Relaxed point defects in Ag2Al2Se3S (C2)

Each is one defect in a periodic cell, named by the atoms that it adds and removes. Nearby atoms may have rearranged, and its site needn't be the most stable one. Unless it was free, the lattice is the bulk crystal's, which may come from another functional.

One Ag vacancy (Ag15Al16S8Se24), relaxed in r2SCAN:
63
Lattice="0 -11.9646 0 -9.4464 5.9823 -5.1618 15 -11.9646 -5.2116" pbc="T T T"
Ag 3.713 -11.988 -9.571
Ag 3.736 -5.961 -9.496
Se 7.81 -16.538 -8.921
Se 1.69 -13.571 -8.9
Se 7.786 -10.569 -8.917
Se 1.698 -7.575 -8.899
Al 5.973 -15.071 -8.397
Al -0.103 -12.059 -8.401
Al 6.017 -9.033 -8.372
Al -0.101 -6.074 -8.402
S 10.263 -19.21 -7.783
S 10.279 -13.216 -7.778
S 4.166 -10.236 -7.786
S 4.213 -16.254 -7.678
Al 8.381 -18.07 -7.152
Al 8.423 -12.056 -7.146
Al 2.349 -9.043 -7.093
Al 2.381 -3.11 -7.146
Se 6.482 -7.444 -6.674
Se 6.655 -13.578 -6.633
Se 0.541 -10.564 -6.632
Se 0.546 -4.591 -6.629
Ag 10.727 -14.971 -5.971
Ag 4.637 -11.977 -5.975
Ag -1.486 -8.983 -5.97
Ag 10.728 -8.998 -5.985
Ag -1.476 -3.005 -5.99
Se 8.879 -16.739 -5.2
Se 14.99 -13.752 -5.213
Se 2.778 -13.745 -5.178
Se 8.854 -10.735 -5.19
Se 2.945 -7.726 -5.204
Se -3.329 -4.779 -5.174
Se -9.435 -1.782 -5.159
Se -3.343 1.212 -5.189
Ag 6.974 -8.891 -4.528
Ag 6.934 -15.052 -4.366
Ag 0.931 -11.984 -4.391
Ag 1.048 -6.067 -4.425
Ag -5.174 -2.997 -4.371
Ag -5.189 2.976 -4.375
Se 4.937 -4.709 -3.856
Se 5.032 -10.563 -3.729
Se -1.069 -7.566 -3.724
Se -1.101 -1.601 -3.732
Al 3.216 -9.056 -3.26
Al -2.885 -6.087 -3.211
Al 3.277 -3.13 -3.245
Al -2.882 -0.082 -3.22
S 7.498 -13.239 -2.627
S 1.386 -10.239 -2.588
S 7.492 -7.243 -2.613
S 1.386 -4.257 -2.617
Al 5.661 -12.069 -1.978
Al -0.456 -9.068 -1.957
Al 5.63 -6.05 -2.019
Al -0.448 -3.09 -1.962
Se 3.869 -13.574 -1.472
Se 3.874 -7.593 -1.457
Se -2.238 -10.58 -1.433
Se -2.249 -4.589 -1.448
Ag 1.845 -11.986 -0.774
Ag 1.858 -5.99 -0.813
